Relaxed crystal structures

Ba2Bi4GeS10 (P42/mbc), relaxed in r2SCAN+rVV10:
{"group": "P4_2/mbc", "cell": {"a": 11.387, "c": 13.547}, "sites": [["Ba", "8g", 0.2405, 0.7405, 0.25], ["Ge", "4b", 0, 0, 0.25], ["Bi", "8h", 0.0228, 0.8302, 0], ["Bi", "8h", 0.1443, 0.4377, 0], ["S", "8h", 0.2344, 0.7456, 0], ["S", "16i", 0.0074, 0.1526, 0.3501], ["S", "16i", 0.017, 0.3378, 0.1356]]}

BaGeTe2 (R-3m), relaxed in r2SCAN:
{"group": "R-3m", "cell": {"a": 4.599, "c": 23.022}, "sites": [["Ba", "3a", 0, 0, 0], ["Ge", "3b", 0, 0, 0.5], ["Te", "6c", 0, 0, 0.2367]]}

Ba2GeSe4 (P21/m), relaxed in r2SCAN+rVV10:
{"group": "P2_1/m", "cell": {"a": 7.003, "b": 7.081, "c": 9.539, "beta": 114.74}, "sites": [["Ba", "2e", 0.3328, 0.25, 0.5464], ["Ba", "2e", 0.7918, 0.25, 0.0769], ["Ge", "2e", 0.9177, 0.25, 0.7112], ["Se", "4f", 0.7621, 0.9902, 0.7735], ["Se", "2e", 0.2816, 0.25, 0.8682], ["Se", "2e", 0.8097, 0.25, 0.4408]]}

BaHf2GeS6 (Pmc21), relaxed in r2SCAN:
{"group": "Pmc2_1", "cell": {"a": 3.766, "b": 14.372, "c": 8.975}, "sites": [["Ba", "2a", 0, 0.5713, 0.44], ["Ge", "2b", 0.5, 0.8915, 0.4456], ["Hf", "2a", 0, 0.8064, 0.1333], ["Hf", "2b", 0.5, 0.6958, 0.8156], ["S", "2b", 0.5, 0.8561, -0.0333], ["S", "2b", 0.5, 0.7439, 0.3119], ["S", "2a", 0, 0.9491, 0.2908], ["S", "2a", 0, 0.6487, 1.0071], ["S", "2a", 0, 0.7534, 0.6572], ["S", "2b", 0.5, 0.5372, 0.7171]]}

Ba3Hf3GeS10 (P-1), relaxed in r2SCAN+rVV10:
{"group": "P-1", "cell": {"a": 7.043, "b": 7.001, "c": 17.664, "alpha": 77.93, "beta": 87.28, "gamma": 88.04}, "sites": [["Hf", "1a", 0, 0, 0], ["Hf", "1e", 0.5, 0.5, 0], ["Hf", "2i", 0.9799, 0.8508, 0.2844], ["Hf", "2i", 0.4695, 0.3614, 0.284], ["Ba", "2i", 0.9817, 0.4216, 0.1395], ["Ba", "2i", 0.4851, 0.9232, 0.1461], ["Ba", "2i", 0.9561, 0.2874, 0.4039], ["Ge", "2i", 0.557, 0.8688, 0.4216], ["S", "2i", 0.244, 0.2572, -0.0014], ["S", "2i", 0.7396, 0.2271, 0.0301], ["S", "2i", 0.0413, 0.8755, 0.1421], ["S", "2i", 0.4311, 0.477, 0.1424], ["S", "2i", 0.2087, 0.1238, 0.2796], ["S", "2i", 0.741, 0.5925, 0.2765], ["S", "2i", 0.7166, 0.1074, 0.2608], ["S", "2i", 0.2431, 0.6077, 0.3201], ["S", "2i", 0.8936, 0.8174, 0.4294], ["S", "2i", 0.5149, 0.2081, 0.4305]]}

Ba3Hf3Ge2S11 (P-1), relaxed in r2SCAN+rVV10:
{"group": "P-1", "cell": {"a": 6.993, "b": 9.882, "c": 13.89, "alpha": 76.16, "beta": 83.28, "gamma": 86.98}, "sites": [["Hf", "1a", 0, 0, 0], ["Hf", "1c", 0, 0.5, 0], ["Hf", "2i", 0.4563, 0.9109, 0.2739], ["Hf", "2i", 0.4422, 0.4083, 0.2579], ["Ba", "2i", 0.4883, 0.2379, 1.0008], ["Ba", "2i", 0.9428, 0.1444, 0.2689], ["Ba", "2i", 0.9644, 0.674, 0.2505], ["Ge", "2i", 0.8078, 0.3197, 0.5422], ["Ge", "2i", 0.3033, 0.3466, 0.5101], ["S", "2i", 0.9861, 0.2411, 0.033], ["S", "2i", 0.2189, 0.9285, 0.1383], ["S", "2i", 0.2646, 0.4935, 0.1109], ["S", "2i", 0.7164, 0.9259, 0.1247], ["S", "2i", 0.7501, 0.4914, 0.1504], ["S", "2i", 0.4793, 0.1733, 0.2303], ["S", "2i", 0.427, 0.6498, 0.3128], ["S", "2i", 0.2028, 0.9232, 0.4073], ["S", "2i", 0.1312, 0.357, 0.3689], ["S", "2i", 0.7238, 0.8759, 0.383], ["S", "2i", 0.6032, 0.3098, 0.4184]]}

Ba5Hf5Ge2S19 (P21), relaxed in r2SCAN+rVV10:
{"group": "P2_1", "cell": {"a": 7.119, "b": 9.897, "c": 21.034, "beta": 90.06}, "sites": [["Hf", "2a", 0.0002, 0.0014, -0.0001], ["Hf", "2a", 0.499, 0, 0.1652], ["Hf", "2a", 0.4968, 0.5008, 0.165], ["Hf", "2a", 0.9942, 0.0098, 0.3287], ["Hf", "2a", 0.9868, 0.5109, 0.3273], ["Ba", "2a", 0.5035, 0.251, 0.0081], ["Ba", "2a", 0.9908, 0.2525, 0.1721], ["Ba", "2a", 1.0055, 0.7541, 0.1588], ["Ba", "2a", 0.4864, 0.2402, 0.3404], ["Ba", "2a", 0.496, 0.7429, 0.328], ["Ge", "2a", 0.2405, 0.0967, 0.4993], ["Ge", "2a", 0.757, 0.1135, 0.502], ["S", "2a", 0.0632, 0.2511, 1.0024], ["S", "2a", 0.2696, 0.9625, 0.0758], ["S", "2a", 0.2699, 0.5392, 0.0753], ["S", "2a", 0.7715, 0.0293, 0.0902], ["S", "2a", 0.7715, 0.473, 0.0907], ["S", "2a", 0.4317, 0.2501, 0.1599], ["S", "2a", 0.5632, 0.7499, 0.1702], ["S", "2a", 0.2387, 0.9705, 0.2451], ["S", "2a", 0.2265, 0.5285, 0.2411], ["S", "2a", 0.7244, 0.0392, 0.2543], ["S", "2a", 0.7128, 0.4586, 0.2572], ["S", "2a", 0.0447, 0.254, 0.3254], ["S", "2a", 0.9395, 0.7545, 0.3195], ["S", "2a", 0.255, 0.9776, 0.4103], ["S", "2a", 0.262, 0.5088, 0.4057], ["S", "2a", 0.7369, -0.001, 0.4132], ["S", "2a", 0.7434, 0.4753, 0.414], ["S", "2a", 0.0089, 0.2481, 0.5009], ["S", "2a", 0.4895, 0.2424, 0.5011]]}

Ba5Zr5Ge2S19 (P21), relaxed in r2SCAN+rVV10:
{"group": "P2_1", "cell": {"a": 7.121, "b": 9.999, "c": 21.198, "beta": 89.56}, "sites": [["Zr", "2a", 0.0004, 0.0018, 1], ["Zr", "2a", 0.4956, 0.0014, 0.1657], ["Zr", "2a", 0.4938, 0.5019, 0.1653], ["Zr", "2a", 0.9877, 0.0135, 0.3298], ["Zr", "2a", 0.9776, 0.5149, 0.3275], ["Ba", "2a", 0.5052, 0.2512, 0.0115], ["Ba", "2a", 0.9861, 0.2526, 0.1755], ["Ba", "2a", 0.0033, 0.7533, 0.1559], ["Ba", "2a", 0.4841, 0.2433, 0.3463], ["Ba", "2a", 0.485, 0.7487, 0.3248], ["Ge", "2a", 0.2411, 0.0933, 0.4997], ["Ge", "2a", 0.7564, 0.1118, 0.5048], ["S", "2a", 0.0645, 0.2512, 0.0007], ["S", "2a", 0.2771, 0.9629, 0.0732], ["S", "2a", 0.2778, 0.5384, 0.0722], ["S", "2a", 0.7788, 0.031, 0.0937], ["S", "2a", 0.7782, 0.4712, 0.0936], ["S", "2a", 0.4274, 0.2504, 0.1605], ["S", "2a", 0.5613, 0.7504, 0.1707], ["S", "2a", 0.222, 0.9678, 0.2423], ["S", "2a", 0.2131, 0.53, 0.2383], ["S", "2a", 0.7075, 0.0396, 0.2587], ["S", "2a", 0.6994, 0.4587, 0.2601], ["S", "2a", 0.0414, 0.2547, 0.3253], ["S", "2a", 0.9295, 0.755, 0.3219], ["S", "2a", 0.2564, 0.9812, 0.4093], ["S", "2a", 0.2661, 0.5117, 0.4026], ["S", "2a", 0.7351, 0.9983, 0.4172], ["S", "2a", 0.7529, 0.4613, 0.4187], ["S", "2a", 0.0105, 0.2437, 0.5026], ["S", "2a", 0.4878, 0.2391, 0.5049]]}

Ba5Zr5Ge2S19 (P21), relaxed in r2SCAN:
{"group": "P2_1", "cell": {"a": 7.148, "b": 10.05, "c": 21.291, "beta": 89.53}, "sites": [["Zr", "2a", 0.0006, 0.0019, 0.0001], ["Zr", "2a", 0.4958, 0.0018, 0.1657], ["Zr", "2a", 0.494, 0.5021, 0.1651], ["Zr", "2a", 0.9882, 0.0143, 0.3294], ["Zr", "2a", 0.9778, 0.5157, 0.327], ["Ba", "2a", 0.5054, 0.2512, 0.0114], ["Ba", "2a", 0.9863, 0.2528, 0.1754], ["Ba", "2a", 0.0035, 0.7532, 0.156], ["Ba", "2a", 0.4848, 0.2437, 0.3465], ["Ba", "2a", 0.4855, 0.7489, 0.3245], ["Ge", "2a", 0.2405, 0.0922, 0.4998], ["Ge", "2a", 0.7565, 0.1099, 0.5048], ["S", "2a", 0.0638, 0.2512, 0.0001], ["S", "2a", 0.2767, 0.9638, 0.0734], ["S", "2a", 0.2773, 0.5374, 0.0723], ["S", "2a", 0.7786, 0.031, 0.0936], ["S", "2a", 0.7779, 0.471, 0.0933], ["S", "2a", 0.4285, 0.2504, 0.1603], ["S", "2a", 0.5602, 0.7504, 0.1703], ["S", "2a", 0.2223, 0.9679, 0.2422], ["S", "2a", 0.2138, 0.5296, 0.2382], ["S", "2a", 0.7075, 0.0388, 0.2586], ["S", "2a", 0.6998, 0.4598, 0.2598], ["S", "2a", 0.041, 0.2544, 0.3247], ["S", "2a", 0.9302, 0.7547, 0.3215], ["S", "2a", 0.2554, 0.9824, 0.4092], ["S", "2a", 0.2652, 0.5122, 0.4024], ["S", "2a", 0.7364, 0.9984, 0.4169], ["S", "2a", 0.7546, 0.4617, 0.4185], ["S", "2a", 0.0098, 0.2414, 0.5026], ["S", "2a", 0.4881, 0.2362, 0.5047]]}

Ba5Zr5Ge2S19 (P21/m), relaxed in r2SCAN+rVV10:
{"group": "P2_1/m", "cell": {"a": 7.26, "b": 9.909, "c": 20.998, "beta": 90.67}, "sites": [["Zr", "2a", 0, 0, 0], ["Zr", "4f", 0.5005, -0.0006, 0.1659], ["Zr", "4f", 0.9959, -0.0005, 0.3278], ["Ba", "2e", 0.5028, 0.25, 0.006], ["Ba", "2e", 0.9931, 0.25, 0.1702], ["Ba", "2e", 0.0086, 0.75, 0.16], ["Ba", "2e", 0.4825, 0.25, 0.3397], ["Ba", "2e", 0.5096, 0.75, 0.3332], ["Ge", "4f", 0.2316, 0.0998, 0.499], ["S", "2e", 0.07, 0.25, 0.0042], ["S", "4f", 0.2649, 0.9559, 0.0779], ["S", "4f", 0.767, 0.0293, 0.0889], ["S", "2e", 0.4257, 0.25, 0.1584], ["S", "2e", 0.5752, 0.75, 0.1722], ["S", "4f", 0.2449, 0.9667, 0.2464], ["S", "4f", 0.726, 0.0497, 0.2553], ["S", "2e", 0.0565, 0.25, 0.3244], ["S", "2e", 0.9385, 0.75, 0.3155], ["S", "4f", 0.2507, 0.9732, 0.4131], ["S", "4f", 0.7376, 0.0148, 0.412], ["S", "2e", 0.004, 0.25, 0.499], ["S", "2e", 0.4665, 0.25, 0.498]]}

Ba5Zr5Ge2S19 (C2/m), relaxed in r2SCAN+rVV10:
{"group": "C2/m", "cell": {"a": 42.576, "b": 9.908, "c": 7.276, "beta": 100.15}, "sites": [["Zr", "4f", 0.25, 0.25, 0.5], ["Zr", "8j", 0.1671, 0.2503, 0.917], ["Zr", "8j", 0.0857, 0.2501, 0.3376], ["Ba", "4i", 0.2486, 0, 0.9948], ["Ba", "4i", 0.1663, 0, 0.4238], ["Ba", "4i", 0.1684, 0.5, 0.4101], ["Ba", "4i", 0.082, 0, 0.8473], ["Ba", "4i", 0.0832, 0.5, 0.8221], ["Ge", "4g", 0, 0.151, 0], ["Ge", "4h", 0, 0.3496, 0.5], ["S", "4i", 0.249, 0, 0.4266], ["S", "8j", 0.2095, 0.2918, 0.2036], ["S", "8j", 0.2072, 0.2151, 0.6992], ["S", "4i", 0.1694, 0, 0.9951], ["S", "4i", 0.1663, 0.5, 0.8402], ["S", "8j", 0.1254, 0.288, 0.1223], ["S", "8j", 0.1237, 0.2049, 0.6382], ["S", "4i", 0.0885, 0, 0.2803], ["S", "4i", 0.0903, 0.5, 0.4008], ["S", "8j", 0.0435, 0.2743, 0.0385], ["S", "8j", 0.0438, 0.2281, 0.5524], ["S", "4i", 0.0021, 0, 0.7722], ["S", "4i", 0.0023, 0.5, 0.7325]]}
